Relaxed structures from a DFT study of BHI adsorbed on Mo(321)

They can include metastable forms and reference structures, such as a clean host or a free molecule. Learned potentials proposed many of the starting structures, and made any amorphous part.

A slab (BHIMo66), relaxed in rev-vdW-DF2 with the first 30 atoms held:
69
Lattice="9.9571 0 0 -1.9914 11.1768 0 0 0 25" pbc="T T F"
Mo 0 0 6
Mo 7.966 1.863 6
Mo 5.974 3.726 6
Mo 3.983 5.588 6
Mo 1.991 7.451 6
Mo 0 9.314 6
Mo 2.987 0.532 6.841
Mo 0.996 2.395 6.841
Mo 8.961 4.258 6.841
Mo 6.97 6.121 6.841
Mo 4.978 7.983 6.841
Mo 2.987 9.846 6.841
Mo 5.974 1.065 7.683
Mo 3.983 2.927 7.683
Mo 1.991 4.79 7.683
Mo 0 6.653 7.683
Mo 7.966 8.516 7.683
Mo 5.974 10.379 7.683
Mo 8.961 1.597 8.525
Mo 6.97 3.46 8.525
Mo 4.978 5.322 8.525
Mo 2.987 7.185 8.525
Mo 0.996 9.048 8.525
Mo -0.996 10.911 8.525
Mo 3.983 0.266 9.366
Mo 1.991 2.129 9.366
Mo 0 3.992 9.366
Mo 7.966 5.854 9.366
Mo 5.974 7.717 9.366
Mo 3.983 9.58 9.366
Mo 6.994 0.794 10.227
Mo 5.001 2.652 10.217
Mo 3.011 4.515 10.216
Mo 1.016 6.371 10.219
Mo -0.976 8.246 10.209
Mo 6.993 10.109 10.216
Mo 7.999 3.168 11.049
Mo 0.043 1.309 11.077
Mo 6.019 5.028 11.076
Mo 4.018 6.894 11.065
Mo 2.029 8.75 11.068
Mo 0.036 10.631 11.069
Mo 3.036 1.845 11.904
Mo 1.026 3.712 11.925
Mo -0.977 5.575 11.901
Mo 7.006 7.438 11.893
Mo 5.01 9.281 11.895
Mo 3.019 11.145 11.903
Mo 7.973 0.507 12.74
Mo 5.995 2.376 12.762
Mo 4.05 4.244 12.769
Mo 2.024 6.092 12.78
Mo 0.028 7.969 12.757
Mo 7.986 9.839 12.773
Mo 0.995 1.008 13.528
Mo 8.948 2.97 13.497
Mo 6.974 4.822 13.479
Mo 4.944 6.685 13.482
Mo 2.947 8.521 13.494
Mo 0.967 10.397 13.486
Mo 3.992 1.595 14.226
Mo 2.004 3.447 14.228
Mo 5.944 9.001 14.219
Mo 3.982 10.862 14.209
Mo -0.07 5.523 14.333
Mo 7.938 7.216 14.252
B 0.186 3.689 15.464
I 9.468 1.566 15.963
H -0.423 4.591 16.106

A slab (BHIMo66), relaxed in rev-vdW-DF2 with the first 30 atoms held:
69
Lattice="9.9571 0 0 -1.9914 11.1768 0 0 0 25" pbc="T T F"
Mo 0 0 6
Mo 7.966 1.863 6
Mo 5.974 3.726 6
Mo 3.983 5.588 6
Mo 1.991 7.451 6
Mo 0 9.314 6
Mo 2.987 0.532 6.841
Mo 0.996 2.395 6.841
Mo 8.961 4.258 6.841
Mo 6.97 6.121 6.841
Mo 4.978 7.983 6.841
Mo 2.987 9.846 6.841
Mo 5.974 1.065 7.683
Mo 3.983 2.927 7.683
Mo 1.991 4.79 7.683
Mo 0 6.653 7.683
Mo 7.966 8.516 7.683
Mo 5.974 10.379 7.683
Mo 8.961 1.597 8.525
Mo 6.97 3.46 8.525
Mo 4.978 5.322 8.525
Mo 2.987 7.185 8.525
Mo 0.996 9.048 8.525
Mo -0.996 10.911 8.525
Mo 3.983 0.266 9.366
Mo 1.991 2.129 9.366
Mo 0 3.992 9.366
Mo 7.966 5.854 9.366
Mo 5.974 7.717 9.366
Mo 3.983 9.58 9.366
Mo 6.991 0.793 10.218
Mo 4.994 2.656 10.214
Mo 3.01 4.517 10.209
Mo 1.023 6.386 10.219
Mo -0.971 8.242 10.212
Mo 6.99 10.105 10.213
Mo 0.042 1.306 11.067
Mo 7.995 3.172 11.061
Mo 6.016 5.033 11.07
Mo 4.02 6.896 11.062
Mo 2.04 8.756 11.065
Mo 0.045 10.621 11.071
Mo 3.008 1.848 11.922
Mo 1.001 3.717 11.857
Mo -0.954 5.566 11.903
Mo 7.01 7.426 11.91
Mo 5.014 9.284 11.907
Mo 3.021 11.153 11.91
Mo 3.987 4.257 12.736
Mo 7.987 0.518 12.771
Mo 5.994 2.372 12.769
Mo 2.003 6.103 12.762
Mo 0.031 7.994 12.774
Mo 7.982 9.839 12.757
Mo 0.976 1.077 13.487
Mo 8.94 2.937 13.473
Mo 6.978 4.766 13.5
Mo 4.983 6.689 13.543
Mo 2.968 8.539 13.487
Mo 0.974 10.362 13.49
Mo -0.011 5.314 14.246
Mo 7.996 7.197 14.215
Mo 5.973 9.039 14.22
Mo 3.957 10.887 14.24
Mo 3.986 1.588 14.252
Mo 1.881 3.499 14.279
B 3.897 3.656 15.116
H 2.905 4.228 15.717
I 5.539 5.086 15.926

A slab (BHIMo66), relaxed in rev-vdW-DF2 with the first 30 atoms held:
69
Lattice="9.9571 0 0 -1.9914 11.1768 0 0 0 25" pbc="T T F"
Mo 0 0 6
Mo 7.966 1.863 6
Mo 5.974 3.726 6
Mo 3.983 5.588 6
Mo 1.991 7.451 6
Mo 0 9.314 6
Mo 2.987 0.532 6.841
Mo 0.996 2.395 6.841
Mo 8.961 4.258 6.841
Mo 6.97 6.121 6.841
Mo 4.978 7.983 6.841
Mo 2.987 9.846 6.841
Mo 5.974 1.065 7.683
Mo 3.983 2.927 7.683
Mo 1.991 4.79 7.683
Mo 0 6.653 7.683
Mo 7.966 8.516 7.683
Mo 5.974 10.379 7.683
Mo 8.961 1.597 8.525
Mo 6.97 3.46 8.525
Mo 4.978 5.322 8.525
Mo 2.987 7.185 8.525
Mo 0.996 9.048 8.525
Mo -0.996 10.911 8.525
Mo 3.983 0.266 9.366
Mo 1.991 2.129 9.366
Mo 0 3.992 9.366
Mo 7.966 5.854 9.366
Mo 5.974 7.717 9.366
Mo 3.983 9.58 9.366
Mo 6.997 0.793 10.22
Mo 5.005 2.658 10.223
Mo 2.995 4.51 10.205
Mo 1.012 6.383 10.213
Mo -0.977 8.237 10.216
Mo 6.993 10.108 10.215
Mo 5.988 5.045 11.014
Mo 0.034 1.312 11.078
Mo 8.005 3.173 11.087
Mo 4.017 6.894 11.07
Mo 2.03 8.76 11.071
Mo 0.04 10.613 11.066
Mo 3.027 1.833 11.906
Mo 1.038 3.718 11.926
Mo -0.962 5.575 11.914
Mo 6.983 7.434 11.88
Mo 5.022 9.292 11.902
Mo 3.028 11.152 11.903
Mo 7.992 0.511 12.783
Mo 6.008 2.376 12.755
Mo 4.017 4.242 12.751
Mo 2.047 6.119 12.758
Mo -0.001 7.955 12.794
Mo 7.995 9.806 12.772
Mo 0.991 1.07 13.492
Mo 6.92 4.835 13.459
Mo 4.962 6.683 13.479
Mo 2.948 8.547 13.487
Mo 0.957 10.384 13.488
Mo 8.988 2.862 13.575
Mo 3.975 1.563 14.207
Mo 2.005 3.469 14.237
Mo 5.988 9.011 14.232
Mo 3.953 10.875 14.22
Mo 0.07 5.329 14.262
Mo 7.948 7.221 14.318
B 8.156 4.245 15.127
H 8.449 3.079 15.532
I 8.782 5.846 16.785
